Relaxed structures from a DFT study of the Al vacancy at the threading edge (a-type) dislocation in AlN (P63mc)

They can include metastable forms and reference structures, such as a clean host or a free molecule. Learned potentials proposed many of the starting structures, and made any amorphous part.

The defect in the dipole's cell (Al339N340, charge +3, net moment 2 μB), relaxed in r2SCAN:
679
Lattice="26.4386 0 -0.0002 1.6211 26.9622 -0.0001 0 0 9.9566" pbc="T T T"
Al 20.682 13.479 0.006
Al 23.622 13.578 0.007
Al 26.536 13.833 0.006
Al 22.047 16.19 0.003
Al 24.903 16.494 0.031
Al 1.416 16.725 0.01
N 8.965 9.08 1.82
N 22.893 19.122 1.827
N 18.297 19.338 1.839
N 18.941 0.2 1.902
N 22.213 0.185 1.902
N 15.649 0.319 1.902
N 25.509 0.271 1.902
N 2.396 0.425 1.9
N 12.329 0.505 1.902
N 5.723 0.583 1.902
N 9.024 0.63 1.904
N 20.585 2.823 1.897
N 23.833 2.846 1.897
N 0.671 2.948 1.899
N 17.335 2.887 1.899
N 14.049 3.036 1.903
N 3.987 3.113 1.902
N 7.348 3.304 1.907
N 10.705 3.254 1.908
N 19.011 5.499 1.893
N 22.203 5.473 1.893
N 25.402 5.533 1.896
N 15.804 5.611 1.899
N 2.191 5.671 1.901
N 12.538 5.819 1.909
N 5.487 5.895 1.908
N 8.927 6.282 1.916
N 17.596 8.248 1.885
N 20.654 8.155 1.885
N 23.731 8.175 1.888
N 26.785 8.302 1.89
N 14.602 8.44 1.886
N 3.336 8.507 1.888
N 11.722 8.715 1.865
N 6.194 8.798 1.858
N 22.181 10.84 1.882
N 19.19 10.898 1.876
N 25.164 10.952 1.885
N 16.253 11.113 1.877
N 1.66 11.18 1.889
N 4.566 11.425 1.878
N 13.348 11.361 1.873
N 10.463 11.629 1.863
N 7.469 11.654 1.863
N 20.696 13.519 1.878
N 23.636 13.567 1.882
N 17.804 13.779 1.871
N 26.526 13.853 1.898
N 14.896 14.032 1.872
N 3.009 14.085 1.887
N 11.968 14.247 1.869
N 5.954 14.275 1.875
N 8.965 14.331 1.869
N 22.144 16.133 1.857
N 19.361 16.409 1.853
N 24.934 16.499 1.919
N 1.421 16.747 1.898
N 16.473 16.701 1.869
N 4.404 16.914 1.884
N 13.514 16.889 1.872
N 7.44 16.999 1.878
N 10.493 16.991 1.874
N 26.062 19.373 1.882
N 2.728 19.528 1.888
N 15.22 19.509 1.866
N 5.848 19.631 1.886
N 12.112 19.624 1.878
N 8.982 19.666 1.882
N 20.5 21.842 1.92
N 23.916 21.835 1.936
N 17.12 22.042 1.9
N 27.303 22.052 1.91
N 4.146 22.204 1.898
N 13.84 22.208 1.892
N 7.385 22.29 1.893
N 10.607 22.293 1.89
N 22.201 24.484 1.91
N 18.887 24.567 1.907
N 25.517 24.553 1.909
N 2.416 24.72 1.902
N 15.563 24.751 1.9
N 5.724 24.866 1.899
N 9.002 24.937 1.897
N 12.269 24.896 1.897
N 21.241 19.163 2.201
Al 7.701 7.927 2.427
Al 10.184 7.882 2.432
Al 19.556 18.169 2.416
Al 16.659 18.495 2.447
Al 18.719 21.115 2.447
Al 18.951 2.009 2.477
Al 22.213 1.993 2.477
Al 15.671 2.126 2.477
Al 25.488 2.073 2.478
Al 2.356 2.22 2.478
Al 12.353 2.311 2.479
Al 5.691 2.388 2.477
Al 9.016 2.446 2.479
Al 20.602 4.619 2.478
Al 23.813 4.641 2.479
Al 0.603 4.74 2.481
Al 17.388 4.683 2.479
Al 14.146 4.828 2.482
Al 3.874 4.901 2.48
Al 10.854 5.023 2.515
Al 7.24 5.1 2.49
Al 19.097 7.289 2.482
Al 22.197 7.262 2.482
Al 25.296 7.323 2.485
Al 16.033 7.402 2.482
Al 1.917 7.459 2.484
Al 13.038 7.591 2.477
Al 4.902 7.654 2.473
Al 20.669 9.934 2.483
Al 17.66 10.036 2.48
Al 23.703 9.954 2.487
Al 26.7 10.091 2.487
Al 14.716 10.244 2.475
Al 3.2 10.309 2.482
Al 11.814 10.509 2.469
Al 6.096 10.573 2.472
Al 8.959 10.779 2.472
Al 22.178 12.594 2.495
Al 19.179 12.664 2.482
Al 25.16 12.72 2.495
Al 16.266 12.909 2.471
Al 1.63 12.976 2.489
Al 4.544 13.215 2.48
Al 13.361 13.159 2.47
Al 7.473 13.41 2.477
Al 10.446 13.389 2.474
Al 20.669 15.245 2.493
Al 23.646 15.288 2.511
Al 17.809 15.563 2.473
Al 26.505 15.636 2.506
Al 14.921 15.829 2.468
Al 2.979 15.878 2.486
Al 11.972 16.026 2.472
Al 5.948 16.052 2.479
Al 8.965 16.106 2.474
Al 24.811 18.243 2.525
Al 1.274 18.54 2.48
Al 4.328 18.7 2.476
Al 13.62 18.676 2.462
Al 7.426 18.782 2.473
Al 10.532 18.775 2.469
Al 22.179 20.896 2.496
Al 25.705 21.153 2.479
Al 2.563 21.313 2.478
Al 15.415 21.295 2.462
Al 5.791 21.418 2.475
Al 12.193 21.411 2.468
Al 8.994 21.453 2.472
Al 20.528 23.676 2.457
Al 23.873 23.675 2.469
Al 17.18 23.852 2.468
Al 27.231 23.853 2.477
Al 4.105 23.998 2.476
Al 13.88 24.007 2.471
Al 7.376 24.083 2.474
Al 10.624 24.088 2.473
Al 22.197 26.31 2.476
Al 18.897 26.389 2.473
Al 25.497 26.37 2.476
Al 2.385 26.518 2.477
Al 15.578 26.56 2.474
Al 5.707 26.665 2.476
Al 9 26.74 2.475
Al 12.274 26.702 2.474
Al 22.168 17.673 2.725
N 7.726 7.85 4.318
N 10.161 7.807 4.324
N 8.956 10.756 4.337
N 19.451 18.155 4.283
N 16.612 18.481 4.349
N 18.947 2.031 4.388
N 22.212 2.014 4.387
N 25.491 2.101 4.387
N 15.662 2.155 4.39
N 2.361 2.254 4.389
N 5.698 2.423 4.394
N 12.336 2.352 4.395
N 9.017 2.477 4.396
N 20.601 4.637 4.382
N 17.385 4.702 4.384
N 23.813 4.66 4.382
N 0.603 4.763 4.385
N 3.877 4.93 4.39
N 14.132 4.857 4.391
N 7.265 5.138 4.401
N 10.769 5.099 4.401
N 19.095 7.295 4.373
N 22.197 7.272 4.375
N 25.298 7.329 4.376
N 16.024 7.398 4.371
N 1.925 7.455 4.374
N 4.928 7.63 4.363
N 13.012 7.571 4.365
N 20.668 9.939 4.37
N 17.651 10.029 4.366
N 23.706 9.958 4.374
N 26.71 10.081 4.375
N 14.699 10.22 4.366
N 3.214 10.285 4.372
N 6.107 10.549 4.357
N 11.798 10.482 4.358
N 22.183 12.609 4.375
N 19.174 12.668 4.362
N 25.172 12.716 4.38
N 16.25 12.887 4.361
N 1.645 12.955 4.379
N 13.344 13.134 4.362
N 4.559 13.192 4.369
N 7.48 13.394 4.355
N 10.435 13.37 4.353
N 20.692 15.283 4.361
N 23.654 15.316 4.385
N 17.803 15.543 4.352
N 26.512 15.622 4.391
N 14.911 15.807 4.36
N 2.989 15.859 4.379
N 5.955 16.04 4.368
N 11.964 16.012 4.36
N 8.964 16.097 4.362
N 24.861 18.266 4.376
N 1.303 18.527 4.383
N 4.337 18.696 4.379
N 13.607 18.671 4.365
N 7.428 18.783 4.373
N 10.53 18.775 4.369
N 18.733 21.077 4.397
N 25.708 21.129 4.416
N 2.555 21.322 4.395
N 15.424 21.301 4.384
N 5.788 21.432 4.385
N 12.198 21.424 4.379
N 8.995 21.467 4.38
N 20.526 23.682 4.39
N 23.872 23.692 4.393
N 17.18 23.87 4.388
N 27.229 23.877 4.392
N 4.104 24.024 4.389
N 13.88 24.03 4.385
N 7.377 24.107 4.385
N 10.625 24.11 4.384
N 22.194 26.325 4.394
N 18.892 26.412 4.391
N 25.498 26.396 4.391
N 2.388 26.551 4.389
N 15.57 26.59 4.39
N 5.711 26.697 4.39
N 12.271 26.731 4.389
N 9.002 26.769 4.389
N 22.212 17.828 4.502
N 22.267 20.734 4.47
Al 20.934 19.096 4.797
Al 8.966 6.233 4.889
Al 19.326 16.387 4.943
Al 18.17 19.312 4.942
Al 18.938 0.234 4.967
Al 22.216 0.22 4.967
Al 25.516 0.309 4.966
Al 15.64 0.354 4.965
Al 2.4 0.46 4.966
Al 12.319 0.535 4.963
Al 5.723 0.607 4.963
Al 9.019 0.649 4.963
Al 20.586 2.848 4.965
Al 17.335 2.911 4.965
Al 23.835 2.872 4.965
Al 0.67 2.975 4.964
Al 3.983 3.135 4.963
Al 14.047 3.06 4.964
Al 7.344 3.316 4.957
Al 10.695 3.278 4.96
Al 19.016 5.51 4.964
Al 22.203 5.486 4.965
Al 25.398 5.544 4.964
Al 15.815 5.618 4.962
Al 2.177 5.677 4.962
Al 12.548 5.812 4.956
Al 5.464 5.878 4.952
Al 17.593 8.242 4.966
Al 20.653 8.154 4.968
Al 23.733 8.172 4.97
Al 26.789 8.291 4.97
Al 14.594 8.427 4.966
Al 3.343 8.493 4.969
Al 11.707 8.718 4.969
Al 6.211 8.797 4.971
Al 8.96 9.071 5.001
Al 22.182 10.83 4.977
Al 19.181 10.886 4.969
Al 25.177 10.931 4.98
Al 16.236 11.086 4.963
Al 1.677 11.152 4.974
Al 13.334 11.341 4.963
Al 4.579 11.405 4.97
Al 7.477 11.645 4.968
Al 10.45 11.618 4.966
Al 20.687 13.514 4.975
Al 23.654 13.55 4.996
Al 17.776 13.745 4.961
Al 26.557 13.815 4.985
Al 14.872 14.003 4.959
Al 3.033 14.058 4.975
Al 11.95 14.23 4.963
Al 5.969 14.261 4.969
Al 8.964 14.325 4.965
Al 24.987 16.461 5.005
Al 1.46 16.723 4.985
Al 16.441 16.673 4.951
Al 4.424 16.903 4.975
Al 13.495 16.875 4.96
Al 7.446 16.996 4.968
Al 10.487 16.987 4.964
Al 26.199 19.372 5.005
Al 2.769 19.533 4.982
Al 15.174 19.51 4.962
Al 5.861 19.64 4.971
Al 12.096 19.63 4.963
Al 8.982 19.675 4.966
Al 20.408 21.926 5.028
Al 24.003 21.926 5.003
Al 17.085 22.085 4.971
Al 27.333 22.1 4.981
Al 4.158 22.234 4.972
Al 13.825 22.235 4.963
Al 7.388 22.311 4.966
Al 10.603 22.313 4.964
Al 22.2 24.522 4.973
Al 18.87 24.614 4.969
Al 25.533 24.604 4.971
Al 2.427 24.762 4.97
Al 15.548 24.787 4.965
Al 5.73 24.897 4.967
Al 12.261 24.922 4.963
Al 9.001 24.961 4.964
Al 22.162 16.11 5.071
Al 23.381 19.107 5.057
N 20.872 19.167 6.683
N 11.714 8.714 6.836
N 6.203 8.795 6.832
N 8.966 9.074 6.827
N 10.463 11.627 6.839
N 7.47 11.653 6.84
N 20.695 13.539 6.844
N 17.796 13.77 6.849
N 11.966 14.245 6.848
N 8.965 14.33 6.849
N 19.331 16.4 6.824
N 16.456 16.698 6.845
N 13.507 16.889 6.849
N 18.199 19.339 6.841
N 18.94 0.202 6.88
N 22.214 0.188 6.88
N 15.648 0.321 6.88
N 25.511 0.274 6.879
N 2.396 0.426 6.878
N 12.328 0.508 6.88
N 5.722 0.583 6.88
N 9.024 0.632 6.882
N 20.585 2.825 6.875
N 23.834 2.847 6.875
N 0.671 2.95 6.877
N 17.335 2.888 6.876
N 14.049 3.037 6.88
N 3.986 3.114 6.879
N 7.347 3.304 6.883
N 10.703 3.258 6.884
N 19.011 5.5 6.872
N 22.203 5.475 6.871
N 25.402 5.535 6.874
N 15.803 5.612 6.878
N 2.191 5.673 6.881
N 12.537 5.818 6.89
N 5.485 5.894 6.892
N 8.955 6.266 6.913
N 17.595 8.25 6.86
N 20.654 8.159 6.863
N 23.731 8.179 6.865
N 26.786 8.305 6.867
N 14.597 8.439 6.857
N 3.34 8.508 6.858
N 22.181 10.85 6.86
N 19.191 10.902 6.853
N 25.162 10.961 6.867
N 16.25 11.109 6.854
N 1.661 11.18 6.866
N 4.567 11.423 6.855
N 13.346 11.359 6.851
N 23.632 13.6 6.873
N 26.531 13.854 6.877
N 14.893 14.029 6.851
N 3.012 14.083 6.866
N 5.955 14.274 6.854
N 22.134 16.186 6.906
N 24.953 16.51 6.893
N 1.433 16.744 6.877
N 4.408 16.913 6.864
N 7.441 16.998 6.857
N 10.49 16.991 6.853
N 23.258 19.166 6.917
N 26.12 19.363 6.9
N 2.74 19.525 6.878
N 15.194 19.509 6.862
N 5.851 19.63 6.868
N 12.104 19.624 6.861
N 8.981 19.666 6.863
N 20.482 21.87 6.902
N 23.954 21.872 6.886
N 17.112 22.048 6.876
N 27.313 22.058 6.885
N 4.149 22.206 6.877
N 13.836 22.211 6.87
N 7.385 22.291 6.872
N 10.606 22.294 6.869
N 22.202 24.488 6.888
N 18.886 24.572 6.885
N 25.522 24.561 6.884
N 2.417 24.723 6.88
N 15.561 24.753 6.878
N 5.725 24.867 6.877
N 9.002 24.938 6.876
N 12.269 24.898 6.876
Al 17.795 15.55 7.437
Al 14.913 15.826 7.446
Al 22.016 17.909 7.443
Al 19.458 18.146 7.407
Al 13.607 18.672 7.45
Al 22.244 20.859 7.391
Al 18.713 21.11 7.44
Al 15.412 21.298 7.446
Al 12.192 21.413 7.449
Al 18.951 2.01 7.456
Al 22.213 1.994 7.456
Al 15.671 2.127 7.457
Al 25.489 2.075 7.457
Al 2.356 2.221 7.458
Al 12.352 2.314 7.459
Al 5.69 2.388 7.458
Al 9.017 2.447 7.459
Al 20.602 4.62 7.457
Al 23.813 4.642 7.458
Al 0.603 4.741 7.46
Al 17.388 4.684 7.458
Al 14.145 4.828 7.466
Al 3.872 4.9 7.466
Al 10.841 5.03 7.506
Al 7.237 5.098 7.48
Al 19.097 7.291 7.459
Al 22.197 7.264 7.46
Al 25.296 7.326 7.463
Al 16.032 7.403 7.461
Al 1.918 7.462 7.465
Al 13.04 7.592 7.467
Al 4.898 7.656 7.466
Al 7.693 7.945 7.486
Al 10.196 7.891 7.486
Al 20.67 9.938 7.461
Al 17.661 10.037 7.457
Al 23.701 9.96 7.466
Al 26.698 10.096 7.467
Al 14.715 10.241 7.456
Al 3.2 10.309 7.463
Al 11.814 10.51 7.457
Al 6.095 10.575 7.461
Al 8.959 10.788 7.466
Al 22.175 12.61 7.468
Al 19.183 12.669 7.456
Al 25.153 12.736 7.475
Al 16.262 12.903 7.45
Al 1.63 12.977 7.468
Al 4.545 13.213 7.46
Al 13.359 13.158 7.45
Al 7.473 13.409 7.459
Al 10.445 13.387 7.456
Al 20.659 15.264 7.479
Al 23.636 15.342 7.506
Al 26.501 15.643 7.481
Al 2.981 15.875 7.465
Al 11.969 16.025 7.451
Al 5.95 16.051 7.458
Al 8.964 16.105 7.454
Al 24.78 18.265 7.542
Al 1.283 18.53 7.481
Al 16.62 18.481 7.453
Al 4.333 18.697 7.462
Al 7.426 18.781 7.455
Al 10.528 18.773 7.451
Al 25.717 21.15 7.462
Al 2.565 21.313 7.459
Al 5.792 21.418 7.455
Al 8.994 21.454 7.451
Al 20.531 23.686 7.471
Al 23.881 23.688 7.461
Al 17.18 23.855 7.453
Al 27.233 23.855 7.459
Al 4.105 23.998 7.456
Al 13.88 24.009 7.452
Al 7.376 24.084 7.454
Al 10.623 24.089 7.452
Al 22.197 26.313 7.456
Al 18.897 26.392 7.456
Al 25.5 26.374 7.457
Al 2.386 26.52 7.456
Al 15.577 26.562 7.454
Al 5.707 26.665 7.455
Al 9 26.741 7.454
Al 12.274 26.703 7.454
N 16.043 7.396 9.349
N 4.862 7.635 9.345
N 13.067 7.571 9.346
N 10.23 7.822 9.337
N 7.661 7.868 9.332
N 20.669 9.934 9.348
N 17.652 10.023 9.343
N 14.708 10.221 9.345
N 6.095 10.544 9.338
N 11.81 10.479 9.339
N 8.956 10.752 9.316
N 19.168 12.649 9.338
N 22.178 12.599 9.348
N 16.251 12.886 9.34
N 13.349 13.138 9.341
N 4.548 13.195 9.349
N 7.476 13.388 9.336
N 10.437 13.365 9.334
N 20.654 15.211 9.339
N 17.807 15.536 9.324
N 14.929 15.816 9.34
N 5.943 16.04 9.348
N 11.973 16.013 9.34
N 8.963 16.095 9.342
N 21.473 17.929 9.282
N 19.862 18.048 9.278
N 16.809 18.469 9.349
N 18.947 2.028 9.367
N 22.213 2.013 9.366
N 15.664 2.149 9.369
N 25.491 2.1 9.366
N 2.36 2.252 9.368
N 12.339 2.345 9.374
N 5.698 2.42 9.373
N 9.018 2.475 9.376
N 20.602 4.635 9.36
N 17.388 4.699 9.363
N 23.813 4.659 9.361
N 0.601 4.761 9.364
N 3.872 4.926 9.371
N 14.138 4.851 9.371
N 7.255 5.135 9.378
N 10.789 5.087 9.383
N 19.101 7.292 9.351
N 22.197 7.27 9.353
N 25.291 7.329 9.354
N 1.9 7.458 9.352
N 23.705 9.957 9.352
N 26.699 10.091 9.354
N 3.2 10.291 9.352
N 25.148 12.741 9.358
N 1.627 12.968 9.359
N 23.574 15.374 9.372
N 26.448 15.651 9.375
N 2.958 15.866 9.36
N 24.481 18.294 9.421
N 1.179 18.527 9.381
N 4.298 18.695 9.362
N 13.666 18.668 9.35
N 7.421 18.782 9.354
N 10.544 18.773 9.35
N 22.303 20.941 9.355
N 18.766 21.089 9.36
N 25.687 21.147 9.384
N 2.542 21.318 9.373
N 15.446 21.294 9.36
N 5.783 21.428 9.363
N 12.207 21.419 9.357
N 8.996 21.464 9.358
N 20.538 23.664 9.389
N 23.884 23.705 9.383
N 17.188 23.858 9.37
N 27.227 23.872 9.374
N 4.102 24.019 9.368
N 13.885 24.022 9.364
N 7.377 24.104 9.364
N 10.626 24.106 9.363
N 22.194 26.325 9.372
N 18.895 26.401 9.372
N 25.502 26.396 9.371
N 2.388 26.548 9.369
N 15.573 26.583 9.369
N 5.711 26.694 9.368
N 12.273 26.726 9.368
N 9.002 26.766 9.368
Al 8.938 6.301 9.84
Al 18.938 0.229 9.945
Al 22.217 0.217 9.945
Al 15.643 0.347 9.943
Al 25.517 0.308 9.945
Al 2.4 0.457 9.944
Al 12.322 0.53 9.941
Al 5.723 0.606 9.941
Al 9.02 0.647 9.94
Al 20.586 2.845 9.943
Al 17.336 2.908 9.943
Al 23.835 2.87 9.943
Al 0.67 2.974 9.943
Al 3.983 3.135 9.941
Al 14.048 3.056 9.941
Al 7.345 3.321 9.935
Al 10.699 3.28 9.935
Al 19.017 5.508 9.941
Al 22.204 5.484 9.943
Al 25.397 5.545 9.942
Al 15.816 5.618 9.938
Al 2.175 5.681 9.937
Al 12.55 5.821 9.921
Al 5.459 5.897 9.917
Al 17.601 8.238 9.944
Al 20.655 8.151 9.946
Al 23.73 8.172 9.948
Al 26.776 8.296 9.948
Al 14.613 8.423 9.944
Al 3.319 8.491 9.947
Al 11.727 8.688 9.936
Al 6.187 8.764 9.935
Al 8.961 9.021 9.917
Al 19.18 10.875 9.947
Al 16.24 11.086 9.941
Al 13.338 11.34 9.94
Al 4.572 11.403 9.947
Al 7.475 11.629 9.946
Al 10.45 11.603 9.944
Al 17.779 13.735 9.938
Al 14.877 14.007 9.938
Al 11.951 14.228 9.942
Al 5.965 14.258 9.948
Al 8.962 14.319 9.943
Al 19.338 16.315 9.943
Al 16.471 16.669 9.94
Al 13.509 16.873 9.942
Al 7.441 16.994 9.946
Al 10.49 16.985 9.943
Al 22.752 19.187 9.903
Al 18.454 19.323 9.93
Al 15.269 19.501 9.935
Al 5.844 19.636 9.948
Al 12.125 19.626 9.94
Al 8.985 19.672 9.943
Al 20.535 21.822 9.94
Al 17.122 22.059 9.94
Al 4.149 22.226 9.95
Al 13.839 22.223 9.941
Al 7.386 22.307 9.944
Al 10.607 22.308 9.942
Al 22.202 24.517 9.948
Al 18.886 24.591 9.946
Al 25.53 24.599 9.95
Al 2.423 24.756 9.948
Al 15.555 24.777 9.942
Al 5.729 24.893 9.945
Al 12.265 24.917 9.941
Al 9.002 24.957 9.942
Al 22.183 10.825 9.954
Al 25.166 10.946 9.955
Al 1.666 11.16 9.952
Al 3.022 14.063 9.955
Al 4.406 16.901 9.954
Al 25.994 19.366 9.954
Al 2.705 19.527 9.953
Al 23.949 21.902 9.952
Al 27.31 22.083 9.955
